Relaxed structures from a DFT study of these cases:
- an O vacancy with added 2 H near the interface of HfO2 on Si(001)
- an O vacancy near the interface of HfO2 on Si(001)

They can include metastable forms and reference structures, such as a clean host or a free molecule. Learned potentials proposed many of the starting structures, and made any amorphous part.

A periodic cell (H6Hf39O89Si104, charge +1, net moment 1 μB), relaxed in r2SCAN:
238
Lattice="10.8885 0 0 0 10.8885 0 -0.3885 -0.5417 31.6355" pbc="T T T"
O 1.344 9.355 0.156
O 1.203 4.147 0.27
Si 7.647 8.376 0.38
Si 0.165 10.475 0.399
Si 5.369 10.706 0.427
Si 2.411 3.066 0.534
Si 10.875 5.184 0.643
Si 7.458 3.175 0.723
Si 5.837 4.965 0.718
Si 2.403 8.216 0.673
Si 1.242 1.31 1.669
Si 9.335 9.471 1.69
Si 6.549 1.335 1.833
Si 9.313 4.02 1.917
Si 3.984 4.098 1.918
Si 6.705 6.788 1.888
Si 3.937 9.495 1.87
Si 1.149 6.745 1.954
Si 8.026 -0.02 3.102
Si 10.738 2.6 3.136
Si 2.562 0.014 3.163
Si 5.294 8.123 3.217
Si 10.641 8.15 3.192
Si 5.232 2.657 3.274
Si 2.598 5.442 3.258
Si 8.064 5.468 3.285
Si 9.368 1.302 4.529
Si 1.203 4.016 4.514
Si 1.169 9.523 4.506
Si 6.677 9.515 4.514
Si 3.887 1.314 4.611
Si 6.642 4.063 4.561
Si 3.924 6.805 4.607
Si 9.396 6.802 4.641
Si 5.304 -0.04 5.908
Si 10.714 -0.035 5.916
Si 2.539 2.696 5.938
Si 8.02 2.691 5.897
Si 5.285 5.421 5.939
Si 10.773 5.399 5.917
Si 2.534 8.171 5.909
Si 8 8.169 5.933
Si 1.179 1.335 7.275
Si 6.655 1.333 7.271
Si 3.916 4.06 7.288
Si 9.385 4.054 7.253
Si 1.218 6.776 7.288
Si 6.648 6.799 7.277
Si 3.924 9.504 7.26
Si 9.364 9.505 7.298
Si 2.567 -0.018 8.614
Si 5.29 2.697 8.64
Si 10.73 2.708 8.641
Si 8.032 5.433 8.607
Si 5.271 8.144 8.636
Si 10.726 8.133 8.649
Si 8.004 -0.021 8.663
Si 2.576 5.423 8.672
Si 3.901 1.341 9.986
Si 9.38 1.354 9.995
Si 1.204 4.052 10.019
Si 6.672 4.087 9.957
Si 3.949 6.782 10.018
Si 9.376 6.762 10.009
Si 1.222 9.506 9.972
Si 6.615 9.504 10.008
Si -0.115 0.001 11.334
Si 8.034 2.752 11.332
Si 5.242 -0.007 11.37
Si 2.559 2.683 11.397
Si -0.136 5.421 11.4
Si 5.322 5.406 11.366
Si 7.967 8.104 11.351
Si 2.569 8.153 11.353
Si 6.601 1.445 12.626
Si 9.376 9.503 12.583
Si 3.959 4.043 12.711
Si 1.267 6.774 12.733
Si 3.876 9.518 12.743
Si 1.207 1.329 12.79
Si 9.398 4.054 12.759
Si 6.648 6.741 12.779
Si 8.016 0.061 13.828
Si 10.712 8.168 13.975
Si 5.304 2.731 14.14
Si 2.686 5.419 14.111
Si 5.229 8.133 14.077
Si 2.547 -0.033 14.199
Si -0.117 2.731 14.175
Si 8.04 5.37 14.162
Si 6.68 9.605 15.124
Si 9.261 1.326 15.335
Si 9.482 6.759 15.385
Si 4.006 1.305 15.52
Si 1.334 4.091 15.507
Si 1.111 9.444 15.472
Si 6.658 4.065 15.581
Si 3.97 6.806 15.579
Si 8.069 8.3 16.42
Si 2.013 7.63 16.649
Si 10.266 10.563 16.628
Si 0.355 5.869 16.722
Si 5.555 -0.027 16.757
Si 7.685 2.305 16.8
Si 2.604 2.6 16.894
Si 5.28 5.383 17.001
H 4.199 4.385 17.147
O 9.112 9.413 17.191
O 6.629 1.115 17.307
O 6.9 7.607 17.268
O 1.644 1.533 17.619
O 4.985 9.876 17.947
H 8.359 2.842 18.006
O 10.372 0.319 18.129
H 3.267 3.232 18.112
H 2.219 8.037 18.055
O -0.026 5.419 18.221
O 5.723 5.775 18.551
Hf 5.923 7.944 19.034
O 7.658 8.881 19.383
Hf 9.12 10.169 19.39
Hf 0.89 1.298 19.452
O 3.871 7.876 19.594
O 1.606 10.207 19.582
Hf 3.634 9.99 19.699
O 10.546 2.82 19.769
O 8.528 6.108 19.847
O 8.01 0.883 19.893
O 4.283 1.064 19.866
O 5.955 3.002 20.025
Hf 10.079 4.828 19.953
Hf 3.948 3.167 20.346
O 10.062 8.687 20.356
O 2.478 4.57 20.484
Hf 6.806 4.929 20.471
O 5.453 9.723 20.614
O 8.476 3.75 20.669
O 10.426 0.343 20.813
Hf 6.185 0.886 20.768
O 6.457 7.095 20.771
O 2.091 2.015 20.959
O 4.803 5.029 21.111
Hf 3.312 6.602 21.161
Hf 8.329 7.794 21.194
Hf 9.157 1.986 21.394
O 0.302 5.267 21.526
Hf 0.828 9.537 21.494
O 1.506 7.615 21.602
O 2.93 10.058 21.632
O 7.652 9.836 21.845
O 7.257 1.917 22.189
O 4.072 2.815 22.313
Hf 1.593 3.807 22.269
O 9.114 6.329 22.435
O 4.382 7.662 22.358
O 6.891 4.914 22.522
O 5.208 0.42 22.643
O -0.273 2.813 22.554
Hf 3.161 0.815 22.784
Hf 5.68 9.092 22.751
O 3.009 5.398 22.944
O 10.196 8.723 22.912
Hf 0.134 6.751 23.017
O 1.069 -0.241 23.253
Hf 5.009 4.509 23.276
O 7.393 7.944 23.26
O 9.186 0.758 23.398
O 1.987 2.253 23.631
Hf 8.606 9.735 23.723
Hf 7.821 5.991 24.04
Hf 0.174 1.464 24.09
Hf 6.77 1.47 24.11
O 0.834 5.023 24.056
O 1.624 7.709 24.361
O 6.671 10.336 24.41
O 3.272 -0.262 24.518
O 6.005 3.244 24.455
O 5.705 5.989 24.528
O 4.953 8.589 24.763
O 9.916 6.641 24.854
Hf 2.601 5.97 24.957
O 3.656 4.216 25.107
O 8.537 4.403 25.218
Hf 1.631 9.551 25.291
O 0.247 2.845 25.542
O 5.112 1.316 25.586
O 8.852 9.599 25.712
O 0.695 0.38 25.791
O 7.991 1.494 25.768
Hf 10.502 4.785 25.778
O 7.632 7.026 25.86
Hf 4.765 10.26 25.913
Hf 5.656 7.253 26.112
Hf 4.382 2.975 26.428
O 3.644 6.818 26.493
O 1.397 5.636 26.551
Hf 9.389 7.755 26.586
O 0.337 8.687 26.749
Hf 7.781 3.279 26.847
O 3.039 9.471 26.8
O 5.927 4.19 26.907
O 6.222 9.198 27.054
Hf 8.002 -0.141 27.315
O 2.5 2.68 27.348
Hf 0.471 1.812 27.366
O 9.761 3.364 27.358
O 9.881 5.975 27.518
O 4.477 0.32 27.946
O 9.81 0.483 27.874
O 7.073 1.693 28.009
Hf 2.314 6.655 28.124
O 6.107 6.733 28.123
O 8.881 8.886 28.228
O 1.423 0.208 28.553
O 7.817 4.313 28.745
O 3.662 5.285 28.689
Hf -0.081 9.71 28.7
O 4.723 2.947 28.768
Hf 3.114 9.919 28.824
Hf 5.849 4.889 28.884
Hf 10.073 4.608 29.025
O 1.636 8.451 29.012
O 0.519 2.962 29.096
O 6.931 -0.441 29.196
Hf 2.494 3.612 29.158
O 1.185 5.356 29.186
Hf 6.372 8.478 29.187
Hf 5.622 1.161 29.282
O 4.39 8.452 29.261
O 7.498 7.35 30.492
O 10.2 10.235 30.524
O 4.426 -0.032 30.659
O 2.781 2.415 30.737
O 5.357 4.862 30.802
H 7.283 2.295 30.88
O 9.763 5.111 30.919
H 2.666 6.996 31.155
O 6.1 9.017 31.584

A periodic cell (H6Hf39O89Si104), relaxed in r2SCAN:
238
Lattice="10.8885 0 0 0 10.8885 0 -0.3885 -0.5417 31.6355" pbc="T T T"
O 1.367 9.376 0.149
O 1.223 4.172 0.258
Si 7.667 8.393 0.383
Si 0.18 10.487 0.397
Si 5.393 10.725 0.433
Si 2.422 3.081 0.539
Si 0 5.2 0.64
Si 7.474 3.189 0.727
Si 5.851 4.979 0.723
Si 2.421 8.236 0.676
Si 1.253 1.327 1.671
Si 9.354 9.487 1.696
Si 6.569 1.351 1.844
Si 9.332 4.037 1.917
Si 3.998 4.113 1.921
Si 6.722 6.806 1.887
Si 3.958 9.514 1.871
Si 1.165 6.763 1.953
Si 8.049 -0.001 3.11
Si 10.755 2.622 3.139
Si 2.582 0.033 3.162
Si 5.314 8.142 3.219
Si 10.662 8.168 3.197
Si 5.25 2.675 3.28
Si 2.615 5.462 3.26
Si 8.084 5.488 3.283
Si 9.39 1.325 4.537
Si 1.222 4.036 4.521
Si 1.193 9.544 4.511
Si 6.697 9.533 4.521
Si 3.905 1.332 4.618
Si 6.663 4.086 4.565
Si 3.945 6.826 4.611
Si 9.414 6.82 4.646
Si 5.325 -0.02 5.911
Si 10.743 -0.009 5.914
Si 2.559 2.717 5.941
Si 8.042 2.715 5.899
Si 5.31 5.446 5.941
Si 10.793 5.421 5.92
Si 2.558 8.194 5.911
Si 8.022 8.188 5.935
Si 1.203 1.357 7.289
Si 6.676 1.357 7.275
Si 3.94 4.082 7.288
Si 9.406 4.076 7.264
Si 1.241 6.8 7.292
Si 6.671 6.822 7.291
Si 3.946 9.527 7.271
Si 9.39 9.533 7.29
Si 2.595 0.007 8.623
Si 5.312 2.722 8.636
Si 10.753 2.732 8.646
Si 8.056 5.454 8.614
Si 5.295 8.17 8.644
Si 10.75 8.168 8.636
Si 8.035 0.002 8.651
Si 2.604 5.446 8.662
Si 3.934 1.368 10.001
Si 9.399 1.373 10.002
Si 1.236 4.08 10.019
Si 6.691 4.104 9.967
Si 3.971 6.801 10.025
Si 9.402 6.805 10.002
Si 1.243 9.53 9.979
Si 6.651 9.538 10.009
Si -0.093 0.027 11.335
Si 8.048 2.764 11.332
Si 7.992 8.133 11.345
Si 2.596 8.175 11.347
Si 5.3 0.037 11.37
Si 2.586 2.711 11.396
Si 5.344 5.427 11.369
Si -0.093 5.477 11.367
Si 9.393 9.53 12.591
Si 6.646 1.468 12.692
Si 3.984 4.066 12.733
Si 9.426 4.112 12.692
Si 1.296 6.809 12.749
Si 3.931 9.544 12.708
Si 1.229 1.361 12.791
Si 6.666 6.771 12.781
Si 8.046 0.052 13.871
Si -0.168 8.187 13.967
Si 2.601 -0.031 14.145
Si -0.119 2.811 14.106
Si 2.707 5.436 14.125
Si 8.081 5.392 14.12
Si 5.24 8.157 14.069
Si 5.309 2.765 14.189
Si 6.693 9.596 15.179
Si 9.293 1.407 15.289
Si 9.499 6.773 15.384
Si 1.167 9.444 15.406
Si 1.323 4.11 15.506
Si 3.977 1.306 15.553
Si 6.72 4.127 15.613
Si 3.999 6.815 15.612
H 1.188 1.313 16.446
Si 8.1 8.288 16.437
Si 0.053 0.314 16.472
Si 0.366 5.89 16.721
Si 2.031 7.654 16.657
Si 5.565 0.004 16.762
Si 7.725 2.333 16.809
Si 2.897 2.938 16.868
Si 5.851 5.949 16.966
H 3.962 3.976 17.138
O 6.842 7.367 17.199
O 6.645 1.157 17.294
O 9.026 9.304 17.298
H 8.404 2.841 18.025
O 5.02 9.909 17.986
O 10.543 0.445 18.069
H 2.209 8.101 18.056
O -0.024 5.446 18.23
O 2.517 2.452 18.418
O 5.706 5.777 18.598
Hf 5.91 7.967 19.186
Hf 9.208 10.141 19.158
Hf 1.013 1.419 19.442
O 7.646 8.891 19.413
O 1.667 10.311 19.475
O 3.857 7.859 19.617
Hf 3.633 9.983 19.69
O 10.584 2.846 19.768
O 8.517 6.127 19.846
O 8.072 0.804 19.859
O 4.34 0.998 20.009
O 5.943 3.005 19.999
Hf 10.078 4.852 19.956
Hf 3.935 3.11 20.283
O 10.08 8.723 20.259
O 2.47 4.526 20.524
Hf 6.8 4.901 20.479
O 8.488 3.733 20.641
O 5.436 9.628 20.639
O 10.514 0.374 20.755
Hf 6.264 0.759 20.795
O 6.479 7.101 20.853
O 2.075 1.941 21.091
O 4.793 5.025 21.102
Hf 3.269 6.569 21.165
Hf 8.38 7.844 21.185
Hf 9.194 1.951 21.343
O 0.309 5.253 21.538
Hf 0.798 9.577 21.454
O 1.468 7.624 21.575
O 2.88 10.05 21.613
O 7.541 9.885 21.896
O 7.281 1.884 22.161
O 4.063 2.814 22.297
Hf 1.606 3.776 22.295
O 9.101 6.315 22.409
O 4.342 7.632 22.365
O 6.889 4.882 22.522
O -0.262 2.786 22.551
O 5.219 0.385 22.666
Hf 3.177 0.822 22.75
O 10.107 8.703 22.789
Hf 5.656 9.043 22.788
O 2.998 5.39 22.952
Hf 0.123 6.744 22.996
O 1.017 -0.307 23.28
Hf 4.996 4.497 23.255
O 7.403 7.95 23.276
O 9.196 0.733 23.369
O 2.003 2.214 23.68
Hf 8.578 9.737 23.726
Hf 7.812 5.987 24.022
Hf 0.172 1.441 24.088
Hf 6.749 1.466 24.083
O 0.824 5.015 24.056
O 1.597 7.701 24.346
O 6.006 3.237 24.44
O 3.273 -0.301 24.49
O 5.704 5.983 24.516
O 6.658 10.337 24.478
O 9.905 6.643 24.835
O 4.947 8.563 24.772
Hf 2.588 5.969 24.953
O 3.648 4.216 25.104
O 8.529 4.405 25.206
Hf 1.631 9.55 25.271
O 0.221 2.833 25.535
O 5.076 1.322 25.565
O 7.984 1.498 25.74
O 8.872 9.596 25.7
O 0.706 0.375 25.802
Hf 10.49 4.777 25.766
O 7.628 7.015 25.861
Hf 4.768 10.259 25.9
Hf 5.654 7.231 26.121
Hf 4.36 2.972 26.428
O 1.383 5.628 26.544
O 3.631 6.81 26.492
Hf 9.39 7.747 26.578
O 0.338 8.672 26.746
Hf 7.764 3.277 26.824
O 3.041 9.466 26.793
O 5.91 4.193 26.896
O 6.215 9.184 27.054
Hf 7.991 -0.144 27.292
O 2.481 2.683 27.35
O 9.742 3.358 27.35
Hf 0.456 1.809 27.361
O 9.87 5.968 27.508
O 4.475 0.322 27.934
O 9.798 0.477 27.863
O 7.062 1.69 27.98
Hf 2.292 6.647 28.117
O 6.094 6.73 28.134
O 8.873 8.882 28.214
O 1.414 0.205 28.551
O 7.804 4.309 28.735
O 3.644 5.283 28.695
Hf -0.088 9.707 28.693
O 4.714 2.946 28.76
Hf 3.11 9.914 28.803
Hf 5.835 4.881 28.882
Hf 10.049 4.602 29.019
O 1.634 8.446 29.004
O 0.498 2.957 29.095
O 6.936 -0.435 29.179
Hf 2.472 3.612 29.163
O 1.164 5.351 29.179
Hf 6.379 8.484 29.189
Hf 5.62 1.161 29.273
O 4.398 8.475 29.277
O 7.516 7.367 30.492
O 10.204 10.231 30.518
O 4.454 -0.005 30.665
O 2.78 2.418 30.735
O 5.367 4.864 30.801
H 7.285 2.306 30.881
O 9.766 5.114 30.913
H 2.683 7.016 31.156
O 6.122 9.036 31.579

A periodic cell (H6Hf39O89Si104, charge +2), relaxed in r2SCAN:
238
Lattice="10.8885 0 0 0 10.8885 0 -0.3885 -0.5417 31.6355" pbc="T T T"
O 1.27 9.293 0.155
O 1.177 4.102 0.256
Si 7.607 8.322 0.372
Si 0.132 10.45 0.42
Si 5.323 10.656 0.426
Si 2.395 3.03 0.524
Si 7.413 3.134 0.717
Si 5.794 4.928 0.729
Si 10.864 5.146 0.661
Si 2.349 8.172 0.669
Si 1.224 1.271 1.67
Si 9.29 9.426 1.676
Si 6.51 1.283 1.816
Si 9.282 3.97 1.898
Si 3.946 4.053 1.924
Si 6.671 6.743 1.89
Si 3.891 9.444 1.863
Si 1.125 6.696 1.971
Si 10.699 2.548 3.121
Si 7.977 10.81 3.088
Si 2.524 -0.039 3.16
Si 5.249 8.068 3.208
Si 10.593 8.096 3.179
Si 5.188 2.595 3.259
Si 2.56 5.384 3.266
Si 8.028 5.41 3.272
Si 9.325 1.243 4.508
Si 1.157 3.956 4.509
Si 6.6 3.999 4.539
Si 1.124 9.465 4.49
Si 6.631 9.457 4.504
Si 3.848 1.254 4.606
Si 3.885 6.746 4.603
Si 9.354 6.744 4.63
Si 10.663 -0.101 5.888
Si 2.49 2.629 5.923
Si 7.971 2.624 5.868
Si 5.239 5.347 5.915
Si 10.724 5.335 5.901
Si 2.482 8.107 5.886
Si 7.951 8.102 5.914
Si 5.257 10.782 5.893
Si 6.609 1.267 7.25
Si 9.33 3.983 7.228
Si 3.872 9.433 7.237
Si 1.125 1.262 7.251
Si 3.868 3.989 7.273
Si 1.17 6.711 7.269
Si 6.597 6.72 7.25
Si 9.318 9.439 7.277
Si 2.506 -0.098 8.576
Si 7.953 -0.093 8.629
Si 5.238 2.618 8.612
Si 10.667 2.628 8.6
Si 2.52 5.352 8.639
Si 7.973 5.353 8.572
Si 5.213 8.057 8.593
Si 10.675 8.062 8.619
Si 3.846 1.247 9.947
Si 6.617 4.007 9.934
Si 9.324 1.278 9.972
Si 1.135 3.974 9.971
Si 3.889 6.709 9.992
Si 9.311 6.688 9.967
Si 1.169 9.432 9.952
Si 6.566 9.408 9.954
Si 5.183 -0.131 11.297
Si 10.705 -0.087 11.301
Si 2.486 2.593 11.316
Si 7.969 2.665 11.301
Si 5.266 5.334 11.322
Si 10.675 5.338 11.334
Si 7.914 8.027 11.304
Si 2.513 8.073 11.326
Si 6.552 1.287 12.553
Si 3.878 3.952 12.623
Si 9.31 9.416 12.566
Si 1.149 1.25 12.734
Si 9.325 3.992 12.72
Si 1.161 6.703 12.672
Si 6.59 6.673 12.739
Si 3.848 9.415 12.726
Si 7.94 -0.059 13.813
Si 5.199 2.568 13.976
Si 2.572 5.318 13.986
Si 10.631 8.073 13.953
Si 2.481 -0.128 14.122
Si 10.69 2.638 14.094
Si 7.98 5.33 14.12
Si 5.209 8.042 14.08
Si 6.646 9.509 15.206
Si 9.204 1.242 15.28
Si 6.581 3.858 15.364
Si 1.192 4.055 15.424
Si 9.4 6.708 15.429
Si 1.081 9.35 15.413
Si 3.93 1.199 15.46
Si 3.821 6.685 15.47
Si 8.088 8.286 16.532
Si 1.96 7.55 16.638
Si 10.319 10.562 16.564
Si 5.518 -0.019 16.737
Si 7.651 2.266 16.731
Si 2.709 2.772 16.688
Si 5.107 5.096 16.664
Si 0.297 5.819 16.713
H 3.959 4.006 17.032
O 9.178 9.448 17.239
O 6.585 1.118 17.301
O 6.989 7.587 17.524
H 8.3 2.904 17.903
H 6.531 6.161 17.87
O 10.623 0.439 17.997
H 2.248 7.937 18.037
O 4.962 9.953 17.989
O 5.828 5.477 18.144
O 2.407 2.402 18.236
O 0 5.383 18.235
Hf 5.961 8.28 19.186
Hf 9.302 10.301 19.341
Hf 1.037 1.467 19.481
O 7.753 9.104 19.471
O 1.67 10.345 19.542
O 3.918 7.963 19.616
O 10.596 2.864 19.783
Hf 3.641 10.092 19.753
O 8.137 0.949 19.921
O 8.616 6.149 19.879
O 4.372 1.106 19.985
Hf 10.165 4.877 20.013
O 6.03 3.038 20.103
Hf 4.001 3.189 20.389
O 10.123 8.784 20.354
O 2.532 4.588 20.524
Hf 6.909 4.934 20.578
O 6.54 7.103 20.645
O 5.512 9.777 20.634
O 10.544 0.429 20.793
Hf 6.309 0.91 20.844
O 8.582 3.801 20.769
O 2.129 2.02 21.082
O 4.868 5.097 21.068
Hf 3.37 6.67 21.19
Hf 8.402 7.878 21.193
Hf 9.252 2.019 21.461
Hf 0.875 9.623 21.534
O 0.394 5.335 21.575
O 1.559 7.698 21.613
O 2.968 10.104 21.665
O 7.601 9.993 21.94
O 7.344 1.968 22.256
O 4.499 7.711 22.341
O 4.079 2.925 22.353
Hf 1.687 3.875 22.355
O 9.171 6.411 22.439
O -0.178 2.877 22.587
O 6.946 4.972 22.568
O 5.25 0.5 22.688
Hf 3.199 0.882 22.832
O 10.229 8.803 22.895
Hf 5.711 9.189 22.868
O 3.072 5.502 22.974
Hf 0.197 6.82 23.043
O 7.44 8.014 23.226
O 1.129 -0.163 23.275
Hf 5.045 4.608 23.322
O 9.299 0.797 23.401
O 2.067 2.317 23.725
Hf 8.647 9.811 23.757
Hf 0.239 1.538 24.147
O 0.895 5.093 24.095
Hf 7.9 6.072 24.083
Hf 6.78 1.539 24.172
O 1.663 7.787 24.37
O 3.333 -0.222 24.539
O 5.992 3.303 24.471
O 6.708 10.401 24.489
O 5.792 6.057 24.557
O 4.993 8.644 24.8
O 9.964 6.708 24.867
Hf 2.637 6.062 25.019
O 3.707 4.324 25.136
O 8.579 4.479 25.264
Hf 1.673 9.615 25.337
O 5.138 1.377 25.647
O 0.292 2.923 25.583
O 8.9 9.677 25.736
O 0.754 0.453 25.827
O 8.031 1.57 25.784
Hf 10.555 4.86 25.825
O 7.693 7.141 25.854
Hf 4.787 10.32 25.984
Hf 5.715 7.309 26.156
Hf 4.424 3.058 26.46
O 3.698 6.907 26.523
O 1.444 5.74 26.603
Hf 9.451 7.827 26.623
O 0.376 8.764 26.76
O 3.056 9.544 26.836
Hf 7.844 3.33 26.908
O 5.993 4.239 26.937
O 6.236 9.228 27.097
Hf 8.044 -0.106 27.363
Hf 0.517 1.879 27.41
O 2.548 2.746 27.372
O 9.822 3.442 27.396
O 9.917 6.046 27.547
O 9.843 0.558 27.899
O 4.519 0.339 27.995
O 7.116 1.716 28.044
O 6.165 6.763 28.135
Hf 2.431 6.749 28.203
O 8.933 8.957 28.245
O 1.457 0.277 28.588
O 3.74 5.312 28.677
Hf -0.05 9.779 28.745
O 4.78 2.973 28.778
O 7.867 4.342 28.789
Hf 5.912 4.923 28.929
Hf 3.128 9.987 28.892
O 0.582 3.033 29.121
Hf 10.159 4.685 29.063
O 1.636 8.53 29.052
O 6.943 -0.433 29.234
Hf 2.56 3.664 29.191
O 1.265 5.428 29.225
O 4.304 8.371 29.183
Hf 6.31 8.498 29.228
Hf 5.673 1.193 29.329
O 7.446 7.311 30.472
O 10.199 10.282 30.548
O 4.393 -0.098 30.631
O 2.802 2.411 30.737
O 5.32 4.848 30.816
H 7.225 2.266 30.862
O 9.782 5.142 30.942
H 2.614 6.963 31.143
O 6.039 8.957 31.548

A periodic cell (H6Hf39O89Si104), relaxed in r2SCAN:
238
Lattice="10.8885 0 0 0 10.8885 0 -0.3885 -0.5417 31.6355" pbc="T T T"
O 1.273 9.277 0.151
O 1.163 4.088 0.265
Si 7.606 8.332 0.363
Si 0.136 10.439 0.397
Si 5.327 10.668 0.409
Si 2.391 3.028 0.52
Si 7.413 3.129 0.721
Si 5.8 4.928 0.715
Si 10.853 5.141 0.652
Si 2.355 8.164 0.672
Si 1.221 1.261 1.665
Si 9.293 9.425 1.672
Si 6.506 1.281 1.824
Si 9.276 3.97 1.906
Si 3.947 4.052 1.918
Si 6.669 6.744 1.885
Si 3.895 9.446 1.857
Si 1.121 6.689 1.97
Si 10.695 2.54 3.125
Si 7.976 10.803 3.094
Si 2.52 -0.048 3.163
Si 5.244 8.063 3.211
Si 10.591 8.091 3.183
Si 5.183 2.593 3.266
Si 2.556 5.376 3.269
Si 8.018 5.407 3.281
Si 9.321 1.235 4.521
Si 1.154 3.946 4.518
Si 6.629 9.448 4.514
Si 1.121 9.456 4.503
Si 3.843 1.247 4.614
Si 6.593 3.994 4.556
Si 3.88 6.737 4.613
Si 9.35 6.738 4.639
Si 2.484 2.618 5.938
Si 7.965 2.612 5.888
Si 5.229 5.336 5.939
Si 10.717 5.325 5.915
Si 2.476 8.094 5.905
Si 7.946 8.093 5.931
Si 5.251 10.772 5.907
Si 10.658 10.777 5.907
Si 9.324 3.973 7.25
Si 1.121 1.251 7.273
Si 6.602 1.252 7.275
Si 3.857 3.972 7.301
Si 1.162 6.696 7.293
Si 6.592 6.711 7.273
Si 3.868 9.422 7.258
Si 9.312 9.427 7.302
Si 2.502 -0.11 8.603
Si 5.228 2.597 8.646
Si 10.662 2.616 8.627
Si 7.964 5.339 8.599
Si 5.205 8.044 8.623
Si 7.944 -0.11 8.662
Si 2.507 5.333 8.673
Si 10.665 8.044 8.65
Si 3.839 1.222 9.995
Si 9.316 1.267 10
Si 1.121 3.957 10.017
Si 6.605 3.995 9.964
Si 3.885 6.687 10.024
Si 9.301 6.668 10.006
Si 1.169 9.414 9.978
Si 6.555 9.391 9.997
Si 10.705 -0.1 11.323
Si 7.959 2.657 11.332
Si 7.89 7.992 11.35
Si 5.172 -0.162 11.361
Si 2.485 2.58 11.363
Si 5.251 5.31 11.368
Si 10.654 5.317 11.391
Si 2.512 8.053 11.359
Si 6.53 1.299 12.589
Si 9.303 9.396 12.573
Si 3.871 3.935 12.691
Si 1.173 6.677 12.71
Si 1.145 1.228 12.77
Si 9.288 3.977 12.786
Si 6.569 6.637 12.808
Si 3.845 9.354 12.799
Si 7.929 -0.072 13.803
Si 10.626 8.054 13.961
Si 5.198 2.558 14.059
Si 10.697 2.638 14.125
Si 2.565 5.303 14.065
Si 2.498 -0.142 14.159
Si 7.905 5.271 14.224
Si 5.167 7.945 14.197
Si 6.635 9.491 15.186
Si 9.193 1.232 15.262
Si 9.393 6.683 15.427
Si 1.088 9.323 15.414
Si 3.878 1.215 15.523
Si 1.242 3.972 15.483
Si 6.443 3.884 15.555
Si 3.848 6.516 15.669
Si 8.113 8.309 16.5
Si 10.34 10.573 16.534
Si 1.951 7.518 16.646
Si 5.514 -0.023 16.712
Si 7.645 2.248 16.722
Si 0.302 5.778 16.679
Si 3.014 3.026 16.767
Si 4.802 4.767 17.125
O 9.198 9.469 17.224
O 6.608 1.073 17.311
O 7.016 7.638 17.494
H 6.735 5.983 17.797
H 8.355 2.83 17.89
O 10.644 0.469 17.963
O 4.974 9.939 17.975
H 2.118 7.924 18.063
O -0.009 5.388 18.218
O 2.562 2.567 18.343
O 6.104 5.4 18.279
H 4.071 4.64 18.536
Hf 5.996 8.27 19.135
Hf 9.312 10.327 19.304
Hf 1.088 1.52 19.387
O 7.769 9.123 19.459
O 1.699 10.397 19.497
O 3.941 7.966 19.586
Hf 3.665 10.093 19.713
O 10.616 2.88 19.757
O 8.133 0.962 19.896
O 8.642 6.199 19.868
O 4.341 1.119 19.973
Hf 10.17 4.9 19.986
O 5.996 3.038 20.078
Hf 3.935 3.249 20.186
O 10.145 8.814 20.316
Hf 6.887 4.975 20.45
O 2.489 4.645 20.549
O 5.525 9.81 20.613
O 10.559 0.457 20.749
O 8.559 3.816 20.668
O 6.558 7.155 20.661
Hf 6.286 0.992 20.787
O 2.103 2.04 21.049
O 4.861 5.137 21.012
Hf 3.372 6.687 21.141
Hf 8.42 7.901 21.169
Hf 9.267 2.051 21.392
Hf 0.879 9.657 21.486
O 0.372 5.343 21.577
O 1.553 7.721 21.581
O 2.964 10.133 21.633
O 7.623 9.981 21.927
O 7.367 2.004 22.208
O 4.033 2.98 22.261
Hf 1.713 3.887 22.329
O 4.487 7.744 22.309
O 9.172 6.427 22.432
O 6.937 5.002 22.498
O -0.177 2.888 22.563
O 5.273 0.559 22.651
Hf 3.227 0.945 22.738
Hf 5.725 9.203 22.796
O 10.219 8.81 22.859
O 3.089 5.536 22.953
Hf 0.202 6.835 23.011
Hf 5.047 4.601 23.218
O 7.434 8.019 23.23
O 1.107 -0.177 23.265
O 9.282 0.812 23.389
O 2.074 2.31 23.701
Hf 8.649 9.816 23.725
Hf 7.874 6.067 24.026
Hf 0.241 1.544 24.101
Hf 6.803 1.555 24.109
O 0.912 5.107 24.079
O 5.996 3.308 24.402
O 1.673 7.797 24.351
O 3.346 -0.196 24.479
O 5.769 6.049 24.521
O 6.691 10.42 24.458
O 9.976 6.713 24.849
O 4.995 8.644 24.763
Hf 2.656 6.067 24.975
O 3.691 4.311 25.1
O 8.58 4.481 25.233
Hf 1.69 9.644 25.267
O 5.154 1.396 25.614
O 0.286 2.927 25.551
O 8.88 9.674 25.715
O 0.76 0.466 25.802
O 8.027 1.573 25.766
Hf 10.557 4.87 25.786
O 7.691 7.116 25.836
Hf 4.807 10.332 25.91
Hf 5.714 7.309 26.105
Hf 4.412 3.059 26.413
O 3.704 6.9 26.507
O 1.45 5.737 26.574
Hf 9.449 7.828 26.58
O 0.372 8.784 26.723
O 3.072 9.555 26.784
Hf 7.841 3.332 26.864
O 5.982 4.227 26.909
O 6.246 9.236 27.065
Hf 8.039 -0.102 27.33
O 2.543 2.744 27.349
Hf 0.511 1.881 27.369
O 9.817 3.441 27.371
O 9.925 6.05 27.525
O 9.846 0.553 27.871
O 4.529 0.351 27.954
O 7.126 1.727 28.031
O 6.157 6.761 28.106
Hf 2.408 6.73 28.157
O 8.932 8.952 28.22
O 1.463 0.274 28.559
O 3.728 5.314 28.671
Hf -0.043 9.773 28.694
O 4.771 2.978 28.771
O 7.863 4.353 28.759
Hf 3.141 9.983 28.822
Hf 5.902 4.921 28.897
Hf 10.145 4.679 29.032
O 1.651 8.519 29.008
O 0.573 3.027 29.099
O 6.95 -0.429 29.211
Hf 2.552 3.657 29.166
O 1.254 5.417 29.204
O 4.341 8.409 29.186
Hf 6.336 8.499 29.185
Hf 5.672 1.195 29.294
O 7.453 7.321 30.465
O 10.217 10.257 30.52
O 4.408 -0.07 30.622
O 2.789 2.421 30.73
O 5.345 4.846 30.801
H 7.234 2.255 30.872
O 9.779 5.122 30.925
H 2.62 6.95 31.148
O 6.049 8.971 31.549
